Relaxed structures from a DFT study of ZrCl4 adsorbed on hydroxylated wurtzite ZnO(10-10), with 3.0 terminal OH, 3.0 bridging OH and 3.0 H2O per nm²

They can include metastable forms and reference structures, such as a clean host or a free molecule. Learned potentials proposed many of the starting structures, and made any amorphous part.

A slab (H32O80Zn64), relaxed in r2SCAN+rVV10 with the first 88 atoms held:
176
Lattice="12.9027 0 0 0 10.3924 0 0 0 31" pbc="T T F"
H 1.854 4.167 5.003
H 8.318 4.17 5.008
H 1.847 9.373 5
H 8.319 9.37 5.009
H 6.069 4.037 5.57
H 12.515 4.037 5.569
H 6.075 9.238 5.571
H 12.517 9.236 5.568
O 1.286 4.003 5.761
O 5.088 4.026 5.765
O 7.744 4.007 5.762
O 11.533 4.026 5.764
O 1.282 9.206 5.76
O 5.092 9.226 5.764
O 7.747 9.205 5.763
O 11.533 9.224 5.76
H 4.942 3.122 6.176
H 11.389 3.121 6.174
H 4.946 8.321 6.171
H 11.388 8.32 6.169
H 1.544 2.453 6.562
H 7.999 2.456 6.565
H 1.546 7.647 6.561
H 8.002 7.651 6.565
O 4.84 1.925 7.349
O 11.291 1.925 7.347
Zn 1.596 5.087 7.326
Zn 8.048 5.091 7.327
O 4.841 7.121 7.347
O 11.292 7.121 7.347
Zn 1.595 10.286 7.326
Zn 8.048 10.287 7.33
Zn 4.858 0.016 7.388
Zn 11.307 0.016 7.384
O 1.598 1.899 7.387
O 8.049 1.902 7.389
Zn 4.857 5.213 7.388
Zn 11.308 5.212 7.388
O 1.599 7.095 7.386
O 8.051 7.097 7.39
Zn 3.285 2.573 8.286
Zn 6.37 2.577 8.334
Zn 9.738 2.574 8.288
Zn 12.822 2.575 8.333
O 3.223 4.545 8.29
O 9.675 4.546 8.292
Zn 3.287 7.769 8.285
Zn 6.372 7.772 8.333
Zn 9.739 7.77 8.288
Zn 12.823 7.772 8.332
O 3.223 9.742 8.289
O 9.676 9.742 8.292
O 0.008 4.541 8.365
O 6.46 4.542 8.366
O 0.007 9.737 8.365
O 6.46 9.737 8.367
O 3.217 1.942 10.145
O 9.669 1.943 10.146
O 3.217 7.139 10.144
O 9.669 7.139 10.147
O 0 1.941 10.18
O 6.451 1.942 10.181
Zn 0.002 5.164 10.217
Zn 3.221 5.161 10.169
Zn 6.453 5.164 10.218
Zn 9.673 5.161 10.171
O 0 7.138 10.18
O 6.451 7.138 10.181
Zn 0.001 10.359 10.217
Zn 3.221 10.357 10.169
Zn 6.452 10.36 10.218
Zn 9.673 10.357 10.171
Zn 1.617 2.58 11.08
Zn 4.825 2.575 11.082
Zn 8.068 2.58 11.08
Zn 11.278 2.576 11.082
O 1.624 4.546 11.136
O 4.824 4.545 11.131
O 8.075 4.546 11.136
O 11.277 4.545 11.132
Zn 1.617 7.777 11.079
Zn 4.826 7.771 11.081
Zn 8.068 7.777 11.08
Zn 11.279 7.772 11.082
O 1.623 9.742 11.136
O 4.824 9.74 11.131
O 8.075 9.743 11.136
O 11.276 9.74 11.132
O 1.611 1.963 12.943
O 4.846 1.959 12.958
O 8.055 1.961 12.96
O 11.282 1.959 12.953
Zn 1.615 5.194 12.985
Zn 4.849 5.182 12.984
Zn 8.061 5.186 12.993
Zn 11.277 5.185 12.983
O 1.602 7.161 12.951
O 4.845 7.154 12.956
O 8.049 7.157 12.954
O 11.281 7.156 12.955
Zn 1.61 10.389 12.983
Zn 4.843 10.378 12.985
Zn 8.056 10.381 12.996
Zn 11.277 10.38 12.984
Zn -0.001 2.595 13.869
Zn 3.223 2.583 13.877
Zn 6.454 2.574 13.926
Zn 9.667 2.572 13.905
O 9.67 4.547 13.914
O 0.001 4.571 13.912
O 3.226 4.555 13.901
O 6.455 4.554 13.934
Zn 3.222 7.783 13.87
Zn 6.451 7.771 13.925
Zn 9.661 7.785 13.887
Zn 12.894 7.771 13.899
O 0 9.746 13.904
O 6.447 9.749 13.932
O 3.217 9.756 13.907
O 9.67 9.759 13.922
Zn 12.82 0 15.74
O 0.021 1.963 15.721
O 3.2 1.962 15.732
Zn 3.317 5.198 15.741
O 9.658 7.147 15.73
O 3.213 7.162 15.72
Zn 3.295 10.391 15.748
O 6.442 1.958 15.799
O 9.688 1.962 15.768
Zn 6.392 5.173 15.799
Zn 9.746 5.183 15.762
Zn 12.824 5.199 15.768
O 6.444 7.146 15.8
O 12.887 7.17 15.781
Zn 6.386 10.373 15.802
Zn 9.719 10.382 15.787
Zn 1.608 2.55 16.715
Zn 4.82 2.621 16.706
Zn 11.301 2.631 16.673
O 1.619 4.55 16.671
O 4.831 4.531 16.739
O 8.075 4.491 16.709
O 11.294 4.538 16.734
Zn 1.615 7.691 16.736
Zn 4.82 7.828 16.703
Zn 11.256 7.834 16.696
O 1.601 9.716 16.699
O 4.815 9.737 16.739
O 8.056 9.694 16.692
O 11.292 9.746 16.732
Zn 8.069 2.488 16.815
Zn 8.068 7.713 16.776
H 1.663 5.102 17.498
H 8.124 5.056 17.527
H 8.078 10.328 17.511
H 1.598 10.178 17.559
H 4.66 0.518 17.915
H 11.436 0.509 17.858
H 4.723 5.734 17.915
H 11.194 5.745 17.913
O 8.054 1.265 18.27
O 4.45 1.42 18.31
O 11.606 1.412 18.287
O 1.912 6.635 18.321
O 4.575 6.639 18.322
O 8.39 6.602 18.321
O 11.04 6.647 18.32
H 3.477 1.409 18.448
O 1.567 1.573 18.389
H 12.577 1.422 18.456
H 3.595 6.655 18.516
H 10.055 6.651 18.509
H 8.742 1.379 18.931
H 1.326 6.799 19.064
H 7.835 6.767 19.087
H 1.586 2.08 19.205
